Relaxed structures: P63mc ZnO(0001)A on F-43m GaN(111)B

4 cells of ZnO(0001)A on 4 of GaN(111)B, with [2-1-10] along [10-1]; the film is strained by −1.6% and −1.6% in the plane and +1.6% along its normal. The learned potential PET-MAD placed the film on the substrate, for up to three pairs of terminations. DFT then relaxed up to 6 Å on each side of the interface, with the rest of the substrate held and the rest of the film rigid, and the same atoms of each slab alone.

The interface (36 Ga, 36 N, 36 O and 36 Zn atoms), relaxed in r2SCAN+rVV10:
144
Lattice="6.359 0 0 3.1795 5.5071 0 0 0 60.48" pbc="T T F"
Ga 4.724 2.721 7.35
Ga 3.185 0.054 7.352
Ga 1.647 2.717 7.35
N 6.366 3.666 7.624
N 1.583 0.904 7.654
N 4.784 0.908 7.654
N 3.184 3.679 7.654
Ga 1.58 0.909 9.595
Ga 4.782 0.909 9.595
Ga 3.18 3.682 9.595
Ga 6.361 3.669 9.698
N 3.18 1.833 10.288
N 6.36 1.831 10.268
N 4.768 4.588 10.267
N 7.953 4.588 10.268
Ga 3.179 1.836 12.217
Ga 6.359 1.836 12.217
Ga 4.769 4.589 12.217
Ga 7.949 4.589 12.217
N 0 0 12.866
N 3.179 0 12.866
N 1.59 2.754 12.866
N 4.769 2.754 12.866
Ga 0 0 14.813
Ga 3.179 0 14.813
Ga 1.59 2.754 14.813
Ga 4.769 2.754 14.813
N 1.59 0.918 15.462
N 4.769 0.918 15.462
N 3.179 3.671 15.462
N 6.359 3.671 15.462
Ga 1.59 0.918 17.409
Ga 4.769 0.918 17.409
Ga 3.179 3.671 17.409
Ga 6.359 3.671 17.409
N 3.179 1.836 18.058
N 6.359 1.836 18.058
N 4.769 4.589 18.058
N 7.949 4.589 18.058
Ga 3.179 1.836 20.005
Ga 6.359 1.836 20.005
Ga 4.769 4.589 20.005
Ga 7.949 4.589 20.005
N 0 0 20.654
N 3.179 0 20.654
N 1.59 2.754 20.654
N 4.769 2.754 20.654
Ga 0 0 22.601
Ga 3.179 0 22.601
Ga 1.59 2.754 22.601
Ga 4.769 2.754 22.601
N 1.59 0.918 23.25
N 4.769 0.918 23.25
N 3.179 3.671 23.25
N 6.359 3.671 23.25
Ga 1.589 0.919 25.199
Ga 4.768 0.918 25.193
Ga 3.178 3.673 25.193
Ga 6.359 3.673 25.193
N 3.184 1.84 25.84
N 6.353 1.84 25.84
N 4.768 4.585 25.84
N 7.948 4.591 25.825
Ga 3.165 1.831 27.786
Ga 6.37 1.831 27.786
Ga 4.767 4.607 27.786
Ga 7.947 4.592 27.773
N 3.179 0.002 28.402
N 6.355 0.002 28.402
N 7.947 2.759 28.402
N 4.767 2.757 28.475
Zn 7.946 2.787 30.34
Zn 6.381 5.497 30.34
Zn 9.511 5.497 30.34
Ga 4.766 2.758 30.371
O 3.25 1.882 31.102
O 6.283 1.882 31.102
O 4.766 4.509 31.101
O 7.946 4.594 31.147
Zn 3.179 1.842 33.076
Zn 6.352 1.842 33.077
Zn 4.765 4.59 33.076
Zn 7.945 4.594 33.078
O 3.169 0.009 33.745
O 6.362 0.009 33.745
O 7.945 2.75 33.745
O 4.765 2.758 33.753
Zn 3.176 0.004 35.711
Zn 6.355 0.004 35.711
Zn 4.765 2.758 35.711
Zn 7.945 2.758 35.711
O 3.176 1.84 36.388
O 6.355 1.84 36.388
O 4.765 4.594 36.388
O 7.945 4.594 36.388
Zn 3.175 1.84 38.352
Zn 6.355 1.84 38.352
Zn 4.765 4.594 38.352
Zn 7.945 4.594 38.352
O 3.175 0.004 39.029
O 6.355 0.004 39.029
O 4.765 2.758 39.029
O 7.945 2.758 39.029
Zn 3.176 0.004 40.994
Zn 6.355 0.004 40.994
Zn 4.765 2.758 40.994
Zn 7.945 2.758 40.994
O 3.176 1.84 41.671
O 6.355 1.84 41.671
O 4.765 4.594 41.671
O 7.945 4.594 41.671
Zn 3.175 1.84 43.636
Zn 6.355 1.84 43.636
Zn 4.765 4.594 43.636
Zn 7.945 4.594 43.636
O 3.175 0.004 44.313
O 6.355 0.004 44.313
O 4.765 2.758 44.313
O 7.945 2.758 44.313
Zn 3.176 0.004 46.278
Zn 6.355 0.004 46.278
Zn 4.765 2.758 46.278
Zn 7.945 2.758 46.278
O 3.176 1.84 46.955
O 6.355 1.84 46.955
O 4.765 4.594 46.955
O 7.945 4.594 46.955
Zn 3.217 1.864 48.931
Zn 6.313 1.862 48.932
Zn 4.764 4.545 48.932
Zn 7.944 4.593 48.883
O 3.172 0.008 49.523
O 6.356 0.005 49.526
O 7.945 2.756 49.523
O 4.765 2.758 49.772
Zn 7.943 2.882 51.461
Zn 6.46 5.455 51.46
Zn 9.429 5.452 51.465
Zn 4.767 2.758 51.861
O 7.943 4.596 52.201
O 3.086 1.793 52.278
O 6.447 1.79 52.277
O 4.766 4.698 52.276
Zn 1.589 0.923 53.138

The strained slab of P63mc ZnO(0001)A alone (36 O and 36 Zn atoms), relaxed in r2SCAN+rVV10:
72
Lattice="6.359 0 0 3.1795 5.5071 0 0 0 35.84" pbc="T T F"
Zn 3.164 0.083 6.758
Zn 7.891 2.717 6.758
Zn 3.245 5.495 6.756
O 6.299 1.821 7.039
O 3.183 1.91 7.042
O 4.818 4.567 7.039
O 7.946 4.6 7.044
Zn 3.208 1.88 8.988
Zn 6.306 1.853 8.986
Zn 4.781 4.548 8.985
Zn 7.945 4.597 9.115
O 0.014 0.002 9.693
O 3.17 0.025 9.694
O 7.931 2.748 9.694
O 4.765 2.76 9.737
Zn 3.175 0.003 11.668
Zn 6.354 0.003 11.668
Zn 4.764 2.757 11.668
Zn 7.944 2.757 11.668
O 3.175 1.839 12.345
O 6.354 1.839 12.345
O 4.764 4.592 12.345
O 7.944 4.592 12.345
Zn 3.174 1.839 14.31
Zn 6.354 1.839 14.31
Zn 4.764 4.592 14.31
Zn 7.944 4.592 14.31
O 3.174 0.003 14.986
O 6.354 0.003 14.986
O 4.764 2.757 14.986
O 7.944 2.757 14.986
Zn 3.175 0.003 16.951
Zn 6.354 0.003 16.951
Zn 4.764 2.757 16.951
Zn 7.944 2.757 16.951
O 3.175 1.839 17.628
O 6.354 1.839 17.628
O 4.764 4.592 17.628
O 7.944 4.592 17.628
Zn 3.174 1.839 19.593
Zn 6.354 1.839 19.593
Zn 4.764 4.592 19.593
Zn 7.944 4.592 19.593
O 3.174 0.003 20.27
O 6.354 0.003 20.27
O 4.764 2.757 20.27
O 7.944 2.757 20.27
Zn 3.175 0.003 22.235
Zn 6.354 0.003 22.235
Zn 4.764 2.757 22.235
Zn 7.944 2.757 22.235
O 3.175 1.839 22.912
O 6.354 1.839 22.912
O 4.764 4.592 22.912
O 7.944 4.592 22.912
Zn 7.943 4.592 24.84
Zn 3.216 1.863 24.888
Zn 6.312 1.861 24.889
Zn 4.763 4.544 24.889
O 3.171 0.006 25.48
O 6.355 0.004 25.483
O 7.943 2.754 25.48
O 4.764 2.757 25.729
Zn 7.942 2.881 27.418
Zn 6.459 5.454 27.417
Zn 9.428 5.45 27.422
Zn 4.766 2.756 27.818
O 3.084 1.792 28.235
O 6.446 1.788 28.234
O 7.942 4.595 28.158
O 4.765 4.697 28.233
Zn 1.588 0.921 29.095

The interface (36 Ga, 36 N, 36 O and 36 Zn atoms), relaxed in r2SCAN+rVV10:
144
Lattice="6.359 0 0 3.1795 5.5071 0 0 0 60.48" pbc="T T F"
N 6.359 1.832 6.969
Ga 1.393 1.031 8.28
Ga 4.971 1.031 8.277
Ga 6.362 3.434 8.276
Ga 3.182 3.667 8.555
N 3.183 1.798 8.804
N 4.802 4.602 8.805
N 7.923 4.601 8.803
N 6.363 1.83 9.394
Ga 3.181 1.822 10.918
Ga 4.78 4.591 10.918
Ga 7.94 4.591 10.917
Ga 6.361 1.832 11.197
N 1.634 2.774 11.624
N 4.728 2.773 11.624
N 3.181 5.454 11.624
N 6.36 5.504 11.557
Ga 0 0 13.571
Ga 3.179 0 13.571
Ga 1.59 2.754 13.571
Ga 4.769 2.754 13.571
N 1.59 0.918 14.22
N 4.769 0.918 14.22
N 3.179 3.671 14.22
N 6.359 3.671 14.22
Ga 1.59 0.918 16.167
Ga 4.769 0.918 16.167
Ga 3.179 3.671 16.167
Ga 6.359 3.671 16.167
N 3.179 1.836 16.816
N 6.359 1.836 16.816
N 4.769 4.589 16.816
N 7.949 4.589 16.816
Ga 3.179 1.836 18.763
Ga 6.359 1.836 18.763
Ga 4.769 4.589 18.763
Ga 7.949 4.589 18.763
N 0 0 19.412
N 3.179 0 19.412
N 1.59 2.754 19.412
N 4.769 2.754 19.412
Ga 0 0 21.359
Ga 3.179 0 21.359
Ga 1.59 2.754 21.359
Ga 4.769 2.754 21.359
N 1.59 0.918 22.008
N 4.769 0.918 22.008
N 3.179 3.671 22.008
N 6.359 3.671 22.008
Ga 1.59 0.918 23.955
Ga 4.769 0.918 23.955
Ga 3.179 3.671 23.955
Ga 6.359 3.671 23.955
N 3.179 1.836 24.604
N 6.359 1.836 24.604
N 4.769 4.589 24.604
N 7.949 4.589 24.604
Ga 7.947 4.59 26.549
Ga 3.182 1.839 26.55
Ga 6.353 1.839 26.55
Ga 4.768 4.586 26.55
N 0.005 0.005 27.196
N 3.171 0.005 27.195
N 1.588 2.747 27.195
N 4.767 2.755 27.178
Ga 4.766 2.756 29.142
Ga 7.945 2.817 29.14
Ga 6.409 5.479 29.139
Ga 9.482 5.479 29.14
O 1.586 0.92 29.731
N 4.766 0.929 29.76
N 3.184 3.669 29.76
N 6.347 3.669 29.76
Zn 4.762 0.933 31.751
Zn 3.183 3.668 31.751
Zn 6.341 3.668 31.751
Zn 1.583 0.921 31.863
O 3.175 0.002 32.456
O 6.35 0.002 32.456
O 4.762 2.757 32.482
O 7.942 2.759 32.456
Zn 3.173 0.001 34.427
Zn 6.345 0.001 34.427
Zn 4.759 2.756 34.433
Zn 7.938 2.76 34.427
O 1.579 0.921 35.091
O 4.759 0.918 35.099
O 3.167 3.675 35.099
O 6.351 3.676 35.099
Zn 1.578 0.921 37.062
Zn 4.758 0.921 37.062
Zn 3.168 3.674 37.062
Zn 6.348 3.674 37.062
O 3.168 0.003 37.739
O 6.348 0.003 37.739
O 4.758 2.756 37.739
O 7.937 2.756 37.739
Zn 3.168 0.003 39.704
Zn 6.348 0.003 39.704
Zn 4.758 2.756 39.704
Zn 7.937 2.756 39.704
O 1.578 0.92 40.38
O 4.758 0.92 40.38
O 3.168 3.674 40.38
O 6.348 3.674 40.38
Zn 1.578 0.921 42.345
Zn 4.758 0.921 42.345
Zn 3.168 3.674 42.345
Zn 6.348 3.674 42.345
O 3.168 0.003 43.022
O 6.348 0.003 43.022
O 4.758 2.756 43.022
O 7.937 2.756 43.022
Zn 3.168 0.003 44.987
Zn 6.348 0.003 44.987
Zn 4.758 2.756 44.987
Zn 7.937 2.756 44.987
O 1.578 0.92 45.664
O 4.758 0.92 45.664
O 3.168 3.674 45.664
O 6.348 3.674 45.664
Zn 1.578 0.921 47.629
Zn 4.758 0.921 47.629
Zn 3.168 3.674 47.629
Zn 6.348 3.674 47.629
O 3.168 0.003 48.306
O 6.348 0.003 48.306
O 4.758 2.756 48.306
O 7.937 2.756 48.306
Zn 3.181 0.011 50.27
Zn 6.332 0.012 50.27
Zn 4.757 2.739 50.269
Zn 7.935 2.754 50.263
O 4.757 0.921 50.912
O 1.577 0.932 50.959
O 3.157 3.669 50.951
O 6.357 3.668 50.955
Zn 1.574 0.674 52.901
Zn 3.383 3.8 52.89
Zn 6.126 3.8 52.894
Zn 4.754 0.922 52.954
O 3.192 0.02 53.508
O 6.317 0.019 53.507
O 4.754 2.726 53.513

The strained slab of P63mc ZnO(0001)A alone (36 O and 36 Zn atoms), relaxed in r2SCAN+rVV10:
72
Lattice="6.359 0 0 3.1795 5.5071 0 0 0 36" pbc="T T F"
O 4.754 4.596 6.518
Zn 1.575 0.753 7.576
Zn 3.313 3.763 7.576
Zn 6.196 3.763 7.576
O 7.934 2.759 8.025
Zn 4.754 0.923 8.25
O 3.168 0.007 8.532
O 6.341 0.008 8.532
O 4.754 2.755 8.532
Zn 7.933 2.757 10.117
Zn 4.754 2.791 10.474
Zn 3.193 5.494 10.474
Zn 6.315 5.494 10.474
O 1.574 0.993 11.045
O 3.102 3.639 11.045
O 6.406 3.639 11.045
O 4.754 0.922 11.081
Zn 1.574 0.919 13.017
Zn 4.753 0.919 13.017
Zn 3.164 3.672 13.017
Zn 6.343 3.672 13.017
O 3.164 0.001 13.694
O 6.343 0.001 13.694
O 4.753 2.754 13.694
O 7.933 2.754 13.694
Zn 3.163 0.001 15.659
Zn 6.343 0.001 15.659
Zn 4.753 2.755 15.659
Zn 7.933 2.755 15.659
O 1.574 0.919 16.335
O 4.753 0.919 16.335
O 3.163 3.672 16.335
O 6.343 3.672 16.335
Zn 1.574 0.919 18.301
Zn 4.753 0.919 18.301
Zn 3.164 3.672 18.301
Zn 6.343 3.672 18.301
O 3.164 0.001 18.977
O 6.343 0.001 18.977
O 4.753 2.754 18.977
O 7.933 2.754 18.977
Zn 3.163 0.001 20.942
Zn 6.343 0.001 20.942
Zn 4.753 2.755 20.942
Zn 7.933 2.755 20.942
O 1.574 0.919 21.619
O 4.753 0.919 21.619
O 3.163 3.672 21.619
O 6.343 3.672 21.619
Zn 1.574 0.919 23.584
Zn 4.753 0.919 23.584
Zn 3.164 3.672 23.584
Zn 6.343 3.672 23.584
O 3.164 0.001 24.261
O 6.343 0.001 24.261
O 4.753 2.754 24.261
O 7.933 2.754 24.261
Zn 3.176 0.009 26.225
Zn 6.327 0.01 26.225
Zn 4.752 2.737 26.224
Zn 7.931 2.752 26.218
O 1.572 0.931 26.914
O 4.752 0.92 26.867
O 3.152 3.667 26.906
O 6.352 3.666 26.91
Zn 3.378 3.798 28.845
Zn 6.121 3.798 28.849
Zn 1.57 0.672 28.856
Zn 4.75 0.92 28.909
O 3.187 0.018 29.463
O 6.312 0.018 29.462
O 4.75 2.724 29.468
